Relaxed structures: Fm-3m BaF2(110) on P63/mmc LiO(11-20)

3 cells of BaF2(110) on 2 of LiO(11-20), with [1-1-2] along [0001]; the film is strained by +0.7% and +0.3% in the plane and −0.3% along its normal. The learned potential PET-MAD placed the film on the substrate, for up to three pairs of terminations. DFT then relaxed up to 6 Å on each side of the interface, with the rest of the substrate held and the rest of the film rigid, and the same atoms of each slab alone.

The interface (27 Ba, 54 F, 88 Li and 88 O atoms), relaxed in r2SCAN+rVV10:
257
Lattice="0 7.5624 0 -10.7403 0 0 0 0 48" pbc="T T F"
Li -7.5 1.89 6.532
Li -2.13 1.89 6.532
Li -8.604 5.669 6.532
Li -3.233 5.669 6.532
O -9.163 1.129 6.583
O -3.793 1.129 6.583
O -9.161 2.653 6.577
O -3.791 2.653 6.577
O -6.938 4.911 6.579
O -1.567 4.911 6.579
O -6.941 6.433 6.574
O -1.571 6.433 6.574
Li -5.371 0.001 6.74
Li -0.001 0.001 6.74
Li -10.738 3.781 6.742
Li -5.368 3.781 6.742
Li -8.059 0.004 8.048
Li -2.689 0.004 8.048
O -6.377 1.132 8.018
O -1.006 1.132 8.018
O -6.374 2.649 8.018
O -1.004 2.649 8.018
Li -8.053 3.78 8.05
Li -2.683 3.78 8.05
O -9.728 4.912 8.016
O -4.358 4.912 8.016
O -9.732 6.43 8.017
O -4.362 6.43 8.017
Li -9.923 1.892 8.121
Li -4.553 1.892 8.121
Li -6.184 5.673 8.119
Li -0.813 5.673 8.119
O -8.984 1.125 9.638
O -3.614 1.125 9.638
Li -7.198 1.89 9.62
Li -1.828 1.89 9.62
O -8.982 2.655 9.637
O -3.612 2.655 9.637
O -7.123 4.906 9.637
O -1.753 4.906 9.637
Li -8.912 5.672 9.62
Li -3.542 5.672 9.62
O -7.125 6.437 9.637
O -1.755 6.437 9.637
Li -5.374 0.002 9.682
Li -0.003 0.002 9.682
Li -5.371 3.781 9.683
Li -0.001 3.781 9.683
Li -8.055 0 11.167
Li -2.685 0 11.167
O -6.265 1.121 11.167
O -0.895 1.121 11.167
Li -9.845 1.891 11.167
Li -4.475 1.891 11.167
O -6.265 2.66 11.167
O -0.895 2.66 11.167
Li -8.055 3.781 11.167
Li -2.685 3.781 11.167
O -9.845 4.902 11.167
O -4.475 4.902 11.167
Li -6.265 5.672 11.167
Li -0.895 5.672 11.167
O -9.845 6.441 11.167
O -4.475 6.441 11.167
Li -5.37 0 12.717
Li 0 0 12.717
O -8.95 1.121 12.717
O -3.58 1.121 12.717
Li -7.16 1.891 12.717
Li -1.79 1.891 12.717
O -8.95 2.66 12.717
O -3.58 2.66 12.717
Li -5.37 3.781 12.717
Li 0 3.781 12.717
O -7.16 4.902 12.717
O -1.79 4.902 12.717
Li -8.95 5.672 12.717
Li -3.58 5.672 12.717
O -7.16 6.441 12.717
O -1.79 6.441 12.717
Li -8.055 0 14.267
Li -2.685 0 14.267
O -6.265 1.121 14.267
O -0.895 1.121 14.267
Li -9.845 1.891 14.267
Li -4.475 1.891 14.267
O -6.265 2.66 14.267
O -0.895 2.66 14.267
Li -8.055 3.781 14.267
Li -2.685 3.781 14.267
O -9.845 4.902 14.267
O -4.475 4.902 14.267
Li -6.265 5.672 14.267
Li -0.895 5.672 14.267
O -9.845 6.441 14.267
O -4.475 6.441 14.267
Li -5.37 0 15.817
Li 0 0 15.817
O -8.95 1.121 15.817
O -3.58 1.121 15.817
Li -7.16 1.891 15.817
Li -1.79 1.891 15.817
O -8.95 2.66 15.817
O -3.58 2.66 15.817
Li -5.37 3.781 15.817
Li 0 3.781 15.817
O -7.16 4.902 15.817
O -1.79 4.902 15.817
Li -8.95 5.672 15.817
Li -3.58 5.672 15.817
O -7.16 6.441 15.817
O -1.79 6.441 15.817
Li -8.055 0 17.368
Li -2.685 0 17.368
O -6.265 1.121 17.368
O -0.895 1.121 17.368
Li -9.845 1.891 17.368
Li -4.475 1.891 17.368
O -6.265 2.66 17.368
O -0.895 2.66 17.368
Li -8.055 3.781 17.368
Li -2.685 3.781 17.368
O -9.845 4.902 17.368
O -4.475 4.902 17.368
Li -6.265 5.672 17.368
Li -0.895 5.672 17.368
O -9.845 6.441 17.368
O -4.475 6.441 17.368
Li -0.009 0.018 18.831
Li -5.366 7.545 18.831
O -8.98 1.115 18.879
O -3.626 1.125 18.876
Li -1.828 1.925 18.927
O -8.975 2.644 18.91
O -3.596 2.654 18.91
Li -10.737 3.784 18.908
Li -5.375 3.779 18.91
O -7.136 4.917 18.909
O -1.774 4.906 18.908
Li -3.543 5.635 18.927
O -7.132 6.446 18.881
O -1.745 6.436 18.876
Li -7.181 1.942 18.955
Li -8.931 5.619 18.956
Li -8.061 0.002 20.332
Li -2.688 0 20.402
Li -9.888 1.938 20.436
Li -4.557 1.974 20.413
Li -6.228 5.622 20.437
Li -0.816 5.586 20.412
O -1.014 1.165 20.461
O -6.301 2.731 20.527
O -9.811 4.827 20.527
O -4.359 6.393 20.459
O -6.41 1.217 20.583
O -0.947 2.673 20.601
Li -8.057 3.777 20.637
Li -2.688 3.778 20.641
O -4.427 4.886 20.599
O -9.704 6.342 20.582
Li -0.045 0.02 21.564
Li -5.33 7.538 21.56
O -3.728 1.042 21.823
O -1.647 6.515 21.823
O -9.22 0.974 21.907
O -6.892 6.583 21.913
O -8.984 2.465 22.024
O -3.691 2.547 22.018
O -1.683 5.009 22.015
O -7.128 5.09 22.025
Li -10.712 3.713 22.091
Li -5.406 3.845 22.093
Li -1.969 1.741 22.189
Li -3.407 5.816 22.186
Li -7.471 1.247 22.31
Li -8.642 6.302 22.307
F -1.684 1.254 23.996
F -3.693 6.295 23.996
F -7.001 1.328 24.08
F -5.413 3.743 24.055
F -10.709 3.806 24.053
F -9.119 6.223 24.076
Ba -8.06 3.775 24.204
Ba -4.386 1.324 24.301
Ba -0.994 6.224 24.302
Ba -0.857 2.507 26.236
Ba -4.524 5.038 26.236
Ba -8.06 7.554 26.211
F -10.735 0.005 26.349
F -8.947 2.489 26.325
F -7.173 5.059 26.326
F -5.385 7.541 26.347
F -3.517 2.556 26.375
F -1.863 4.99 26.374
F -7.168 1.245 28.446
F -8.954 6.3 28.446
F -1.791 1.248 28.457
Ba -4.48 1.251 28.496
F -10.734 3.772 28.453
Ba -8.06 3.772 28.484
F -5.387 3.773 28.452
F -3.59 6.296 28.457
Ba -0.9 6.292 28.496
F -8.96 2.509 30.641
F -3.582 2.514 30.64
Ba -0.9 2.51 30.64
F -7.162 5.035 30.64
Ba -4.481 5.031 30.64
F -1.8 5.03 30.641
Ba -8.06 7.552 30.64
F -5.38 7.55 30.641
F -0.002 7.556 30.64
Ba -4.481 1.25 32.809
F -1.8 1.248 32.81
F -7.162 1.254 32.809
Ba -8.06 3.771 32.809
F -5.38 3.769 32.81
F -0.002 3.775 32.809
F -8.96 6.29 32.81
F -3.582 6.295 32.809
Ba -0.9 6.292 32.809
F -8.96 2.509 34.979
F -3.582 2.514 34.978
Ba -0.9 2.51 34.978
F -7.162 5.035 34.978
Ba -4.481 5.031 34.978
F -1.8 5.03 34.979
Ba -8.06 7.552 34.978
F -5.38 7.55 34.979
F -0.002 7.556 34.978
Ba -4.481 1.25 37.134
Ba -8.061 3.771 37.134
Ba -0.901 6.292 37.134
F -7.164 1.251 37.167
F -1.796 1.255 37.167
F -5.376 3.776 37.167
F -0.003 3.772 37.167
F -8.956 6.297 37.167
F -3.583 6.293 37.167
F -8.954 2.518 39.321
F -3.587 2.507 39.319
F -7.167 5.028 39.319
F -1.794 5.039 39.321
F -0.006 7.549 39.319
F -5.374 7.559 39.321
Ba -0.9 2.51 39.403
Ba -4.48 5.031 39.403
Ba -8.06 7.552 39.403
F -1.871 1.149 41.441
Ba -4.48 1.249 41.364
F -5.451 3.67 41.441
Ba -8.06 3.77 41.364
F -9.031 6.191 41.441
Ba -0.9 6.291 41.364
F -7.091 1.347 41.453
F -10.671 3.867 41.453
F -3.511 6.388 41.453

The strained slab of Fm-3m BaF2(110) alone (27 Ba and 54 F atoms), relaxed in r2SCAN+rVV10:
81
Lattice="0 7.5624 0 -10.7403 0 0 0 0 30.72" pbc="T T F"
F -1.865 1.157 6.741
F -7.098 1.337 6.738
F -5.446 3.677 6.741
F -10.679 3.857 6.737
F -9.026 6.198 6.742
F -3.519 6.378 6.738
Ba -4.481 1.247 6.807
Ba -8.062 3.768 6.806
Ba -0.902 6.288 6.807
Ba -0.901 2.508 8.78
Ba -4.482 5.029 8.781
Ba -8.062 7.549 8.78
F -8.955 2.514 8.853
F -3.587 2.503 8.854
F -7.167 5.024 8.854
F -1.795 5.035 8.854
F -0.007 7.545 8.854
F -5.375 7.556 8.854
F -7.163 1.248 11.01
Ba -4.481 1.247 11.04
F -1.799 1.248 11.01
Ba -8.061 3.768 11.04
F -5.379 3.769 11.01
F -0.002 3.769 11.01
F -8.96 6.29 11.01
F -3.583 6.29 11.01
Ba -0.901 6.289 11.04
F -8.961 2.506 13.193
F -3.582 2.511 13.193
Ba -0.901 2.507 13.192
F -7.162 5.032 13.193
Ba -4.481 5.028 13.192
F -1.801 5.027 13.193
Ba -8.061 7.549 13.192
F -5.381 7.547 13.193
F -0.002 7.553 13.193
Ba -4.481 1.247 15.361
F -1.801 1.245 15.362
F -7.162 1.251 15.362
Ba -8.061 3.768 15.361
F -5.381 3.766 15.362
F -0.002 3.772 15.362
F -8.961 6.287 15.362
F -3.582 6.292 15.362
Ba -0.901 6.288 15.361
F -8.961 2.506 17.531
F -3.582 2.511 17.53
Ba -0.901 2.507 17.53
F -7.162 5.032 17.53
Ba -4.481 5.028 17.53
F -1.801 5.027 17.531
Ba -8.061 7.549 17.53
F -5.381 7.547 17.531
F -0.002 7.553 17.53
F -7.164 1.248 19.72
Ba -4.482 1.247 19.686
F -1.797 1.252 19.72
Ba -8.062 3.768 19.686
F -5.377 3.773 19.72
F -0.004 3.769 19.72
F -8.957 6.294 19.72
F -3.584 6.29 19.72
Ba -0.902 6.289 19.686
F -8.954 2.515 21.874
F -3.587 2.504 21.871
F -7.167 5.025 21.871
F -1.794 5.035 21.874
F -0.007 7.546 21.871
F -5.374 7.556 21.874
Ba -0.901 2.507 21.955
Ba -4.481 5.028 21.955
Ba -8.061 7.549 21.955
Ba -4.48 1.246 23.917
Ba -8.06 3.767 23.917
Ba -0.9 6.287 23.917
F -1.871 1.146 23.994
F -7.092 1.343 24.005
F -5.451 3.667 23.994
F -10.672 3.864 24.005
F -9.031 6.188 23.994
F -3.512 6.385 24.005
